Relaxed crystal structures

AgAsO3 (C2/c), relaxed in r2SCAN:
{"group": "C2/c", "cell": {"a": 10.898, "b": 10.507, "c": 5.083, "beta": 100.74}, "sites": [["Ag", "4e", 0, 0.8987, 0.25], ["Ag", "4e", 0, 0.2736, 0.25], ["As", "8f", 0.2881, 0.0888, 0.2411], ["O", "8f", 0.134, 0.0856, 0.1838], ["O", "8f", 0.3651, 0.2193, 0.3456], ["O", "8f", 0.3471, 0.04, 0.9557]]}
